Relaxed point defects in ZnTiNb2O8 (P2)

Each is one defect in a periodic cell, named by the atoms that it adds and removes. Nearby atoms may have rearranged, and its site needn't be the most stable one. Unless it was free, the lattice is the bulk crystal's, which may come from another functional.

Nb in place of one O atom (Nb17O63Ti8Zn8, charge +5), loosely relaxed in r2SCAN:
96
Lattice="9.3984 -5.6872 -0.0043 -9.3984 -5.6872 0.0043 0.2623 -5.6872 -9.9125" pbc="T T T"
Ti -2.07 -14.368 -9.87
Zn 0.149 -11.454 -9.88
Zn -4.336 -11.368 -9.907
Zn 9.611 -11.331 -9.894
Ti -2.058 -8.597 -9.901
Ti 2.594 -8.473 -9.804
O -0.904 -13.138 -9.057
O 3.591 -10.113 -9.1
O -5.605 -10.033 -9.065
O 3.774 -13.058 -9.03
O -1.078 -10.122 -9.029
O 8.289 -10.134 -8.971
O -0.883 -7.397 -9.033
O 3.734 -7.303 -8.917
O -3.18 -8.908 -8.352
O 1.516 -14.7 -8.309
O 1.281 -11.924 -8.275
O 5.964 -11.843 -8.251
O 6.142 -8.975 -8.329
O 1.493 -8.934 -8.299
O -3.429 -11.844 -8.178
O 1.289 -6.136 -8.216
Nb -6.745 -10.665 -7.684
Nb 2.594 -10.789 -7.582
Nb -2.093 -10.698 -7.497
Nb 0.167 -7.811 -7.466
Nb 0.182 -13.57 -7.434
Nb 7.204 -10.715 -7.425
Nb -4.495 -7.865 -7.443
Nb 4.908 -7.874 -7.407
O -0.88 -11.871 -6.659
O 3.806 -11.868 -6.641
O -5.823 -8.974 -6.554
O 3.624 -9.031 -6.562
O -0.858 -6.147 -6.633
O 8.317 -8.97 -6.495
O -1.015 -8.935 -6.515
O 3.788 -6.106 -6.512
O -3.176 -10.028 -5.984
O 1.465 -10.331 -5.947
O -3.401 -7.409 -5.854
O 1.279 -13.25 -5.844
O 6.212 -10.166 -5.84
O 1.348 -7.509 -5.792
O 5.971 -7.436 -5.834
Zn -4.09 -11.368 -5.069
Ti 2.472 -9.144 -4.977
Ti -2.231 -8.621 -4.973
Zn -4.508 -5.742 -4.978
Zn 0.041 -11.399 -4.939
Ti 7.17 -8.639 -4.924
Ti -6.829 -8.52 -4.942
Nb 2.503 -6.174 -4.881
Zn -0.354 -5.727 -4.843
O 3.645 -7.599 -4.218
O 3.362 -4.584 -4.172
O -1.291 -10.156 -4.058
O -1.025 -7.444 -4.071
O 8.334 -7.385 -4.083
O 3.472 -10.325 -4.007
O -5.688 -7.459 -4.042
O -1.255 -4.342 -3.944
O 1.324 -8.993 -3.386
O -3.389 -8.94 -3.405
O 5.981 -8.927 -3.37
O 1.174 -5.998 -3.422
O 1.363 -3.258 -3.389
O 1.131 -11.833 -3.276
O 5.79 -6.141 -3.278
O -3.538 -6.155 -3.248
Nb -2.283 -10.705 -2.466
Nb 0.038 -7.887 -2.461
Nb 0.043 -2.128 -2.513
Nb 2.372 -10.756 -2.35
Nb -4.541 -7.791 -2.407
Nb 4.787 -7.785 -2.412
Nb -2.322 -4.979 -2.402
Nb 2.339 -4.782 -2.191
O 3.601 -6.122 -1.76
O -0.992 -6.157 -1.74
O 8.371 -6.149 -1.663
O -1.196 -8.989 -1.569
O 3.447 -8.92 -1.625
O -5.707 -6.179 -1.612
O -1.222 -3.214 -1.563
O 3.447 -3.231 -1.573
O 1.189 -7.398 -0.959
O 5.84 -7.412 -0.87
O -3.328 -4.431 -0.872
O 6.037 -4.434 -0.941
O 1.174 -1.744 -0.898
O 1.373 -10.156 -0.819
O -3.51 -7.414 -0.822
O 1.207 -4.462 -0.8
Ti 2.374 -8.534 -0.038
Zn 4.723 -5.64 -0.024

Nb in place of one O atom (Nb17O63Ti8Zn8, charge +7), loosely relaxed in r2SCAN:
96
Lattice="9.3984 -5.6872 -0.0043 -9.3984 -5.6872 0.0043 0.2623 -5.6872 -9.9125" pbc="T T T"
Zn 0.24 -17.011 -9.886
Ti -2.044 -14.404 -9.862
Zn 0.15 -11.426 -9.906
Ti -2.055 -8.613 -9.878
Ti 2.592 -8.473 -9.837
O -5.608 -10.16 -9.229
O -0.891 -13.142 -9.084
O 3.6 -10.116 -9.099
O 3.789 -13.12 -9.03
O 8.291 -10.151 -8.97
O -1.104 -10.127 -9.041
O -0.886 -7.366 -9.029
O 3.744 -7.336 -8.913
O 1.54 -14.68 -8.325
O 1.281 -11.91 -8.298
O 6.146 -8.992 -8.317
O -3.211 -8.905 -8.345
O 1.495 -8.918 -8.3
O 5.963 -11.838 -8.22
O 1.331 -6.07 -8.15
O -3.455 -11.845 -8.147
Nb -6.654 -10.542 -7.827
Nb 2.6 -10.781 -7.599
Nb -2.109 -10.693 -7.493
Nb 0.168 -7.776 -7.504
Nb 0.172 -13.513 -7.448
Nb 7.224 -10.717 -7.401
Nb 4.899 -7.907 -7.425
Nb -4.486 -7.827 -7.406
O -0.882 -11.867 -6.665
O 3.795 -11.874 -6.638
O -5.861 -9.026 -6.572
O -0.806 -6.109 -6.591
O 3.606 -9.04 -6.527
O -1.009 -8.908 -6.536
O 8.319 -8.939 -6.514
O 3.66 -6.048 -6.493
O 1.434 -10.394 -5.951
O -3.193 -10.021 -5.994
O 1.302 -13.343 -5.866
O 6.225 -10.15 -5.83
O 1.37 -7.531 -5.792
O -3.391 -7.393 -5.833
O 5.914 -7.41 -5.824
Zn -4.119 -11.327 -5.045
Ti 2.443 -9.274 -4.97
Ti -2.225 -8.648 -4.983
Ti 7.162 -8.591 -4.953
Zn -4.473 -5.737 -4.957
Zn 0.009 -11.414 -4.918
Ti -6.785 -8.475 -4.866
Nb 2.564 -6.399 -4.849
Zn -0.47 -5.786 -4.751
O 3.249 -4.621 -4.28
O -1.315 -10.173 -4.066
O 3.626 -7.667 -4.101
O 8.332 -7.373 -4.081
O 3.482 -10.371 -3.982
O -1.031 -7.494 -4.047
O -5.644 -7.432 -4.04
O -1.255 -4.303 -3.938
O 1.177 -6.025 -3.461
O -3.407 -8.958 -3.426
O 1.316 -9.015 -3.4
O 5.982 -8.896 -3.377
O 1.375 -3.232 -3.385
O 1.144 -11.832 -3.279
O 5.766 -6.155 -3.268
O -3.514 -6.16 -3.219
Nb -2.294 -10.714 -2.467
Nb 0.038 -7.915 -2.459
Nb 0.042 -2.115 -2.504
Nb -4.497 -7.815 -2.366
Nb -2.31 -4.949 -2.409
Nb 2.382 -10.778 -2.32
Nb 4.868 -7.802 -2.311
Nb 2.325 -4.809 -2.22
O -0.993 -6.143 -1.762
O 3.6 -6.119 -1.764
O 8.377 -6.135 -1.667
O -1.202 -9.001 -1.57
O 3.438 -8.908 -1.633
O -5.706 -6.215 -1.608
O 3.445 -3.248 -1.609
O -1.22 -3.193 -1.541
O 1.186 -7.311 -0.988
O 6.016 -4.397 -0.956
O -3.373 -4.35 -0.905
O 1.177 -1.699 -0.885
O 1.339 -10.087 -0.838
O -3.486 -7.403 -0.798
O 5.877 -7.328 -0.803
O 1.216 -4.422 -0.817
Ti 2.34 -8.458 -0.113
Zn -4.49 -5.745 -0.038
Zn 4.737 -5.611 -0.011

Nb in place of one O atom (Nb17O63Ti8Zn8, charge -1), loosely relaxed in r2SCAN:
96
Lattice="9.3984 -5.6872 -0.0043 -9.3984 -5.6872 0.0043 0.2623 -5.6872 -9.9125" pbc="T T T"
Ti 2.715 -14.426 -9.878
Ti -2.042 -14.315 -9.863
Zn 0.259 -11.431 -9.89
Zn -4.44 -11.335 -9.876
Zn 0.244 -5.692 -9.902
O 3.578 -10.197 -9.054
O -0.88 -7.455 -9.094
O -0.904 -13.142 -9.003
O 3.809 -13.108 -9.045
O -1.076 -10.166 -9.016
O 8.27 -10.168 -9.003
O -5.699 -10.12 -8.969
O 3.748 -7.461 -9.036
O 1.447 -14.608 -8.41
O 5.944 -11.842 -8.261
O 1.475 -8.983 -8.33
O -3.188 -8.937 -8.349
O 6.14 -8.927 -8.316
O 1.282 -11.892 -8.226
O -3.424 -11.825 -8.204
O 1.193 -6.117 -8.166
Nb -2.089 -10.701 -7.473
Nb 2.563 -10.749 -7.48
Nb -4.485 -7.854 -7.467
Nb 0.195 -7.823 -7.467
Nb 4.8 -7.764 -7.479
Nb 7.166 -10.665 -7.443
Nb -7.033 -10.522 -7.38
Nb 0.217 -13.569 -7.348
O -0.982 -6.191 -6.691
O -0.879 -11.87 -6.613
O 3.819 -11.863 -6.628
O 3.628 -8.99 -6.554
O -5.843 -8.886 -6.566
O 3.77 -6.141 -6.591
O -1.046 -8.959 -6.534
O 8.278 -8.982 -6.502
O -3.174 -10.074 -5.956
O 1.486 -10.262 -5.895
O 1.301 -7.503 -5.856
O -3.409 -7.431 -5.856
O 1.309 -13.167 -5.798
O 6.179 -10.179 -5.83
O 5.966 -7.441 -5.812
Zn -4.205 -11.366 -5.035
Ti 2.471 -8.852 -4.965
Ti -2.183 -8.582 -4.968
Zn -0.206 -5.619 -4.985
Zn 0.09 -11.351 -4.93
Ti 7.121 -8.62 -4.942
Ti -6.802 -8.545 -4.928
Nb 2.416 -5.929 -4.914
Zn -4.552 -5.728 -4.947
O -1.258 -10.152 -4.064
O -5.76 -10.107 -4.13
O 3.625 -7.488 -4.099
O -1.023 -7.421 -4.112
O 8.344 -7.428 -4.089
O 3.462 -10.255 -4.039
O -5.671 -7.408 -4.002
O -1.27 -4.398 -3.974
O 1.318 -9.021 -3.37
O -3.334 -8.92 -3.399
O 5.993 -8.943 -3.367
O 1.365 -3.277 -3.428
O 1.137 -11.871 -3.295
O -3.527 -6.157 -3.265
O 5.87 -6.141 -3.265
O 1.125 -6.183 -3.237
Nb -2.256 -10.66 -2.454
Nb 4.746 -7.797 -2.465
Nb 0.063 -2.173 -2.52
Nb 2.412 -10.762 -2.443
Nb -4.546 -7.829 -2.397
Nb 0.135 -7.807 -2.441
Nb -2.305 -5.008 -2.415
Nb 2.484 -4.889 -2.427
O -1.026 -6.165 -1.666
O 3.703 -6.15 -1.712
O 8.383 -6.154 -1.69
O 3.491 -8.983 -1.614
O -1.211 -8.941 -1.568
O -5.678 -6.159 -1.638
O -1.225 -3.246 -1.582
O 3.484 -3.21 -1.569
O 1.393 -10.236 -0.875
O 1.187 -7.51 -0.881
O 5.854 -7.454 -0.87
O -3.334 -4.474 -0.877
O 1.243 -4.47 -0.883
O 6.025 -4.431 -0.942
O 1.15 -1.76 -0.912
O -3.495 -7.396 -0.829
Zn 4.707 -5.652 -0.029
Ti 2.25 -3.023 -0.024
Ti -2.338 -2.915 -0.014

Nb in place of one O atom (Nb17O63Ti8Zn8, charge -3), loosely relaxed in r2SCAN:
96
Lattice="9.3984 -5.6872 -0.0043 -9.3984 -5.6872 0.0043 0.2623 -5.6872 -9.9125" pbc="T T T"
Zn 0.247 -17.032 -9.879
Ti 2.708 -14.426 -9.902
Ti -2.074 -14.253 -9.887
Zn 0.273 -11.542 -9.873
O 3.822 -13.125 -9.071
O -0.898 -7.487 -9.063
O -0.899 -13.171 -8.976
O -5.721 -10.163 -9.03
O -1.071 -10.219 -9.027
O 3.575 -10.197 -9.013
O 8.244 -10.181 -8.99
O 3.71 -7.483 -9.03
O 1.439 -14.61 -8.492
O -3.188 -8.967 -8.36
O 5.937 -11.838 -8.277
O 1.444 -8.973 -8.294
O 6.124 -8.902 -8.29
O 1.304 -11.922 -8.184
O -3.439 -11.816 -8.206
O 1.181 -6.078 -8.148
Nb -2.076 -10.717 -7.461
Nb 2.56 -10.729 -7.451
Nb 7.155 -10.661 -7.452
Nb -4.461 -7.845 -7.486
Nb 4.77 -7.719 -7.512
Nb -7.031 -10.426 -7.38
Nb 0.199 -7.751 -7.425
Nb 0.302 -13.588 -7.286
O -0.888 -11.893 -6.606
O 3.826 -11.847 -6.647
O -1.048 -8.957 -6.555
O -5.79 -8.861 -6.585
O -0.965 -6.121 -6.639
O 3.74 -6.108 -6.581
O 3.63 -8.964 -6.543
O 8.281 -9 -6.491
O -3.166 -10.104 -5.951
O 1.494 -10.235 -5.872
O -3.39 -7.438 -5.868
O 6.136 -10.16 -5.841
O 1.293 -7.508 -5.817
O 5.945 -7.419 -5.793
O 1.277 -13.088 -5.704
Zn 0.1 -4.839 -5.399
Zn -4.217 -11.363 -4.995
Ti -6.986 -8.848 -5.027
Ti 2.514 -8.84 -4.952
Ti -2.177 -8.611 -4.965
Zn -4.551 -5.786 -4.958
Zn 0.125 -11.368 -4.944
Ti 7.051 -8.619 -4.947
Nb 2.393 -5.963 -4.874
O 3.489 -10.265 -4.057
O -5.684 -10.154 -4.126
O -1.251 -10.201 -4.074
O -1.079 -7.512 -4.051
O 8.319 -7.482 -4.082
O -1.277 -4.47 -4.05
O -5.696 -7.487 -4.045
O 3.644 -7.483 -4.038
O -3.331 -8.954 -3.386
O 1.339 -9.033 -3.381
O 5.996 -8.949 -3.364
O 1.12 -11.83 -3.263
O -3.543 -6.17 -3.26
O 1.378 -3.193 -3.285
O 1.121 -6.223 -3.201
O 5.909 -6.159 -3.231
Nb 2.425 -10.735 -2.453
Nb -4.658 -7.842 -2.52
Nb 0.137 -7.787 -2.497
Nb -2.257 -5.029 -2.481
Nb 2.467 -4.879 -2.484
Nb 0.042 -2.091 -2.497
Nb -2.256 -10.618 -2.432
Nb 4.786 -7.778 -2.407
O -5.706 -6.18 -1.65
O -1.035 -6.177 -1.652
O 3.709 -6.148 -1.716
O 8.387 -6.126 -1.652
O 3.51 -8.998 -1.63
O -1.214 -8.934 -1.554
O -1.2 -3.273 -1.599
O 3.481 -3.234 -1.526
O 1.391 -10.24 -0.898
O 1.172 -7.529 -0.874
O -3.31 -4.491 -0.917
O 6.032 -4.459 -0.91
O 5.891 -7.476 -0.839
O -3.535 -7.426 -0.841
O 1.271 -4.545 -0.825
O 1.118 -1.773 -0.831
Zn -4.662 -5.662 -0.02
Zn 4.671 -5.623 -0.032
Ti 2.189 -3.072 -0.032
Ti -2.298 -2.987 -0.016

Nb in place of one O atom (Nb17O63Ti8Zn8, charge +2, atomic moments summing to 0.9 μB), loosely relaxed in r2SCAN:
96
Lattice="9.3984 -5.6872 -0.0043 -9.3984 -5.6872 0.0043 0.2623 -5.6872 -9.9125" pbc="T T T"
Ti -1.968 -14.356 -9.888
Zn 0.211 -11.476 -9.887
Zn 0.249 -5.696 -9.883
Zn -4.407 -11.197 -9.826
Ti 2.544 -8.531 -9.828
O 3.701 -12.99 -9.069
O -1.075 -10.189 -9.063
O 8.211 -10.235 -9.065
O -0.861 -7.459 -9.082
O -0.89 -13.151 -9.003
O 3.65 -10.067 -8.985
O 3.74 -7.337 -8.99
O -5.494 -9.822 -8.761
O 6.176 -8.985 -8.353
O -3.106 -8.922 -8.362
O 1.456 -14.588 -8.331
O 5.901 -11.928 -8.303
O 1.478 -8.922 -8.274
O -3.422 -11.863 -8.202
O 1.274 -11.853 -8.208
O 1.248 -6.115 -8.147
Nb -4.65 -8.024 -7.619
Nb 7.115 -10.785 -7.473
Nb -2.095 -10.7 -7.53
Nb 2.615 -10.748 -7.485
Nb -6.928 -10.545 -7.454
Nb 4.862 -7.893 -7.501
Nb 0.137 -7.797 -7.45
Nb 0.213 -13.474 -7.347
O -0.937 -6.154 -6.651
O -0.887 -11.853 -6.618
O 3.779 -11.94 -6.642
O 3.832 -6.166 -6.585
O -1.052 -8.969 -6.545
O 3.636 -9.006 -6.51
O 8.35 -9.028 -6.526
O -5.908 -8.93 -6.406
O -3.216 -10.097 -5.998
O -3.493 -7.497 -5.959
O 1.522 -10.308 -5.861
O 6.151 -10.223 -5.886
O 5.994 -7.518 -5.887
O 1.316 -7.578 -5.799
O 1.255 -13.209 -5.734
Zn 0.127 -4.807 -5.467
Zn -4.106 -11.499 -5.104
Ti -2.327 -8.595 -5.071
Nb 2.427 -6.081 -5.093
Zn -4.534 -5.884 -4.964
Zn 0.094 -11.37 -4.92
Ti 2.495 -9.014 -4.896
Ti 7.117 -8.703 -4.944
Ti -6.832 -8.524 -4.781
O -1.313 -10.218 -4.106
O -1.081 -7.524 -4.11
O 3.647 -7.523 -4.104
O 8.322 -7.47 -4.098
O -1.273 -4.49 -4.087
O 3.507 -10.322 -3.977
O 3.317 -4.555 -4.047
O -5.678 -7.488 -3.903
O -3.384 -8.945 -3.46
O 6.005 -8.963 -3.385
O 1.34 -9.019 -3.324
O 1.262 -6.154 -3.286
O 5.815 -6.142 -3.282
O 1.296 -3.267 -3.299
O 1.153 -11.818 -3.241
O -3.521 -6.241 -3.243
Nb 0.028 -7.771 -2.62
Nb -2.275 -10.641 -2.525
Nb 4.754 -7.791 -2.475
Nb -2.297 -5.029 -2.499
Nb 0.013 -2.08 -2.496
Nb 2.467 -10.786 -2.343
Nb -4.474 -7.932 -2.239
Nb 2.336 -4.93 -2.231
O -0.963 -6.136 -1.732
O 3.67 -6.132 -1.655
O 8.351 -6.102 -1.676
O 3.482 -8.957 -1.579
O -1.162 -8.943 -1.601
O -5.635 -6.201 -1.554
O -1.194 -3.251 -1.614
O 3.413 -3.25 -1.529
O 5.911 -4.245 -1.077
O 1.146 -7.446 -0.889
O 5.875 -7.422 -0.899
O -3.312 -4.451 -0.933
O 1.14 -1.73 -0.851
O -3.42 -7.348 -0.781
O 1.487 -10.241 -0.735
O 1.293 -4.474 -0.748
Ti 2.303 -8.563 -0.056
Ti -2.342 -2.922 -0.055
Zn 4.732 -5.554 -0.039

Nb in place of one O atom (Nb17O63Ti8Zn8, charge +4, atomic moments summing to 0.9 μB), loosely relaxed in r2SCAN:
96
Lattice="9.3984 -5.6872 -0.0043 -9.3984 -5.6872 0.0043 0.2623 -5.6872 -9.9125" pbc="T T T"
Ti -1.975 -14.355 -9.893
Zn 0.184 -11.477 -9.888
Zn 9.615 -11.382 -9.903
Zn -4.314 -11.298 -9.885
Ti 2.536 -8.487 -9.802
O -1.103 -10.191 -9.067
O 8.198 -10.231 -9.073
O -0.862 -7.46 -9.078
O -0.881 -13.157 -9.016
O 3.709 -13.036 -9.033
O 3.646 -10.048 -8.986
O -5.493 -9.93 -8.851
O 3.725 -7.308 -8.939
O 6.169 -8.984 -8.354
O -3.13 -8.918 -8.372
O 1.479 -14.636 -8.29
O 5.898 -11.901 -8.308
O 1.474 -8.899 -8.254
O -3.436 -11.866 -8.169
O 1.277 -11.858 -8.219
O 1.284 -6.098 -8.17
Nb -6.806 -10.569 -7.603
Nb -4.606 -7.98 -7.567
Nb 7.119 -10.77 -7.471
Nb -2.111 -10.698 -7.51
Nb 2.622 -10.747 -7.503
Nb 4.875 -7.911 -7.476
Nb 0.113 -7.766 -7.463
Nb 0.22 -13.456 -7.365
O -0.908 -6.132 -6.657
O -0.89 -11.854 -6.624
O 3.782 -11.923 -6.631
O -1.04 -8.955 -6.553
O -5.894 -8.977 -6.451
O 3.627 -9.019 -6.493
O 8.365 -9.017 -6.53
O 3.772 -6.13 -6.528
O -3.225 -10.06 -6.004
O -3.461 -7.449 -5.951
O 1.501 -10.325 -5.866
O 6.153 -10.19 -5.893
O 5.965 -7.483 -5.873
O 1.278 -13.239 -5.755
O 1.34 -7.572 -5.775
Zn 0.149 -4.789 -5.477
Zn -4.122 -11.448 -5.097
Ti -2.298 -8.578 -5.057
Ti 7.119 -8.681 -4.957
Nb 2.386 -6.161 -4.991
Zn -4.506 -5.874 -4.956
Zn 0.072 -11.382 -4.913
Ti 2.512 -9.136 -4.883
Ti -6.823 -8.54 -4.8
O -1.32 -10.208 -4.115
O -1.063 -7.5 -4.114
O 3.58 -7.547 -4.09
O 8.334 -7.453 -4.107
O 3.302 -4.608 -4.091
O -1.274 -4.467 -4.101
O 3.527 -10.345 -3.957
O -5.663 -7.524 -3.926
O -3.377 -8.942 -3.475
O 5.991 -8.936 -3.399
O 1.332 -9.045 -3.326
O 5.787 -6.142 -3.283
O 1.315 -3.272 -3.302
O 1.161 -11.821 -3.246
O -3.521 -6.246 -3.232
O 1.274 -6.156 -3.241
Nb 0.023 -7.8 -2.616
Nb -2.285 -10.645 -2.537
Nb -2.276 -5.032 -2.526
Nb 0.016 -2.082 -2.507
Nb 4.788 -7.789 -2.425
Nb 2.44 -10.796 -2.303
Nb -4.47 -7.944 -2.249
Nb 2.327 -4.888 -2.177
O -0.971 -6.142 -1.74
O 8.34 -6.107 -1.692
O -1.169 -8.95 -1.605
O 3.469 -8.941 -1.583
O -5.655 -6.227 -1.568
O 3.66 -6.115 -1.643
O -1.189 -3.252 -1.617
O 3.402 -3.242 -1.522
O 5.899 -4.216 -1.102
O -3.318 -4.431 -0.961
O 1.127 -7.434 -0.881
O 5.876 -7.408 -0.893
O 1.135 -1.713 -0.851
O -3.442 -7.337 -0.767
O 1.469 -10.226 -0.717
O 1.268 -4.463 -0.719
Ti 2.294 -8.528 -0.077
Ti -2.338 -2.978 -0.057
Zn 4.74 -5.517 -0.04

Nb in place of one O atom (Nb17O63Ti8Zn8, charge +6, atomic moments summing to 0.7 μB), loosely relaxed in r2SCAN:
96
Lattice="9.3984 -5.6872 -0.0043 -9.3984 -5.6872 0.0043 0.2623 -5.6872 -9.9125" pbc="T T T"
Zn 0.228 -17.015 -9.887
Ti -2.053 -14.391 -9.866
Zn 0.151 -11.435 -9.89
Ti -2.056 -8.604 -9.89
Ti 2.593 -8.467 -9.816
O -0.896 -13.138 -9.068
O -5.61 -10.085 -9.141
O 3.6 -10.102 -9.095
O 3.786 -13.083 -9.031
O -1.082 -10.116 -9.031
O 8.298 -10.138 -8.967
O -0.888 -7.379 -9.031
O 3.729 -7.295 -8.905
O -3.196 -8.908 -8.351
O 1.537 -14.7 -8.306
O 1.286 -11.919 -8.288
O 6.148 -8.987 -8.323
O 1.494 -8.926 -8.302
O -3.435 -11.847 -8.167
O 5.965 -11.844 -8.237
O 1.306 -6.112 -8.191
Nb -6.686 -10.643 -7.743
Nb 2.596 -10.785 -7.589
Nb -2.095 -10.698 -7.496
Nb 0.161 -7.801 -7.484
Nb 0.182 -13.557 -7.449
Nb 7.213 -10.721 -7.417
Nb -4.496 -7.855 -7.425
Nb 4.907 -7.893 -7.42
O -0.88 -11.873 -6.665
O 3.8 -11.873 -6.64
O -5.84 -9.004 -6.56
O -0.835 -6.135 -6.617
O 3.619 -9.036 -6.548
O 8.33 -8.963 -6.5
O -1.015 -8.926 -6.521
O 3.763 -6.087 -6.498
O 1.451 -10.353 -5.952
O -3.184 -10.028 -5.991
O 1.288 -13.281 -5.856
O 6.225 -10.167 -5.835
O 1.352 -7.517 -5.798
O -3.4 -7.406 -5.844
O 5.956 -7.441 -5.837
Zn -4.082 -11.376 -5.074
Ti 2.46 -9.194 -4.977
Ti -2.239 -8.639 -4.973
Zn -4.495 -5.735 -4.972
Zn 0.027 -11.409 -4.933
Ti 7.174 -8.626 -4.935
Ti -6.809 -8.487 -4.907
Nb 2.512 -6.259 -4.875
Zn -0.419 -5.772 -4.8
O 3.628 -7.617 -4.183
O 3.298 -4.586 -4.222
O -1.306 -10.168 -4.062
O -1.035 -7.472 -4.055
O 8.328 -7.381 -4.08
O 3.475 -10.339 -4
O -5.675 -7.436 -4.043
O -1.251 -4.329 -3.94
O 1.318 -9 -3.392
O -3.403 -8.947 -3.408
O 5.98 -8.91 -3.372
O 1.167 -6.008 -3.426
O 1.366 -3.235 -3.39
O 1.135 -11.828 -3.277
O 5.776 -6.143 -3.278
O -3.529 -6.154 -3.236
Nb -2.29 -10.711 -2.465
Nb 0.037 -7.899 -2.458
Nb 0.039 -2.117 -2.508
Nb -4.519 -7.788 -2.387
Nb 4.817 -7.785 -2.374
Nb -2.315 -4.965 -2.401
Nb 2.374 -10.758 -2.339
Nb 2.336 -4.78 -2.206
O 3.599 -6.112 -1.764
O -0.996 -6.153 -1.744
O 8.373 -6.143 -1.663
O -1.199 -8.995 -1.569
O 3.438 -8.908 -1.632
O -5.708 -6.187 -1.611
O -1.223 -3.204 -1.554
O 3.448 -3.228 -1.588
O 1.186 -7.365 -0.964
O -3.341 -4.403 -0.88
O 6.035 -4.427 -0.939
O 1.176 -1.725 -0.891
O 1.359 -10.127 -0.826
O -3.504 -7.415 -0.807
O 5.852 -7.381 -0.847
O 1.212 -4.444 -0.809
Ti 2.354 -8.501 -0.065
Zn -4.551 -5.71 -0.016
Zn 4.724 -5.628 -0.016

Nb in place of one O atom (Nb17O63Ti8Zn8, charge -2, atomic moments summing to 0.9 μB), loosely relaxed in r2SCAN:
96
Lattice="9.3984 -5.6872 -0.0043 -9.3984 -5.6872 0.0043 0.2623 -5.6872 -9.9125" pbc="T T T"
Zn 0.248 -17.036 -9.884
Ti 2.702 -14.411 -9.898
Ti -2.072 -14.276 -9.884
Zn 0.274 -11.508 -9.884
O 3.816 -13.127 -9.059
O -0.905 -7.483 -9.06
O -0.908 -13.156 -8.98
O -5.727 -10.159 -9.005
O -1.077 -10.209 -9.025
O 3.581 -10.189 -9.015
O 8.249 -10.18 -8.989
O 3.718 -7.468 -9.03
O 1.456 -14.599 -8.44
O -3.196 -8.968 -8.366
O 5.935 -11.857 -8.279
O 1.448 -8.966 -8.295
O 6.13 -8.916 -8.302
O 1.296 -11.906 -8.201
O -3.44 -11.824 -8.212
O 1.184 -6.089 -8.155
Nb -2.093 -10.711 -7.468
Nb 2.565 -10.733 -7.459
Nb 7.151 -10.684 -7.456
Nb -4.47 -7.859 -7.47
Nb 4.785 -7.743 -7.51
Nb -7.021 -10.48 -7.371
Nb 0.187 -7.769 -7.423
Nb 0.26 -13.562 -7.324
O -0.891 -11.881 -6.61
O 3.824 -11.854 -6.641
O -5.828 -8.871 -6.582
O -0.96 -6.128 -6.639
O 3.757 -6.125 -6.573
O -1.056 -8.958 -6.547
O 3.629 -8.968 -6.542
O 8.281 -9.006 -6.496
O -3.182 -10.093 -5.956
O 1.496 -10.248 -5.871
O -3.403 -7.434 -5.865
O 6.142 -10.161 -5.848
O 1.289 -7.515 -5.818
O 5.957 -7.422 -5.809
O 1.273 -13.144 -5.748
Zn 0.097 -4.804 -5.441
Zn -4.218 -11.368 -5.006
Ti -6.902 -8.775 -4.951
Ti 2.506 -8.847 -4.956
Ti -2.181 -8.607 -4.958
Ti 7.056 -8.622 -4.952
Zn -4.551 -5.768 -4.951
Zn 0.115 -11.368 -4.945
Nb 2.389 -5.958 -4.886
O -5.69 -10.158 -4.094
O -1.262 -10.197 -4.074
O 3.644 -7.481 -4.062
O 8.328 -7.473 -4.091
O -1.258 -4.464 -4.056
O 3.484 -10.261 -4.045
O -5.689 -7.478 -4.025
O -1.082 -7.511 -4.039
O -3.336 -8.954 -3.382
O 1.337 -9.026 -3.373
O 5.999 -8.955 -3.375
O 1.126 -11.837 -3.278
O -3.536 -6.173 -3.261
O 1.376 -3.211 -3.295
O 1.134 -6.221 -3.22
O 5.899 -6.165 -3.241
Nb -4.627 -7.842 -2.475
Nb 0.127 -7.804 -2.488
Nb -2.247 -5.03 -2.49
Nb 0.035 -2.098 -2.504
Nb 2.42 -10.743 -2.445
Nb -2.265 -10.635 -2.44
Nb 4.777 -7.793 -2.425
Nb 2.464 -4.895 -2.447
O -1.018 -6.172 -1.661
O 3.703 -6.161 -1.71
O 8.386 -6.133 -1.661
O 3.504 -8.995 -1.618
O -1.21 -8.941 -1.551
O -5.697 -6.175 -1.645
O -1.198 -3.271 -1.6
O 3.478 -3.234 -1.53
O 1.388 -10.232 -0.888
O 1.172 -7.522 -0.866
O 5.883 -7.476 -0.858
O -3.304 -4.491 -0.926
O 6.029 -4.456 -0.915
O -3.524 -7.425 -0.838
O 1.277 -4.517 -0.833
O 1.127 -1.761 -0.844
Zn -4.667 -5.636 -0.01
Zn 4.672 -5.634 -0.029
Ti -2.309 -2.979 -0.02
Ti 2.203 -3.032 -0.017
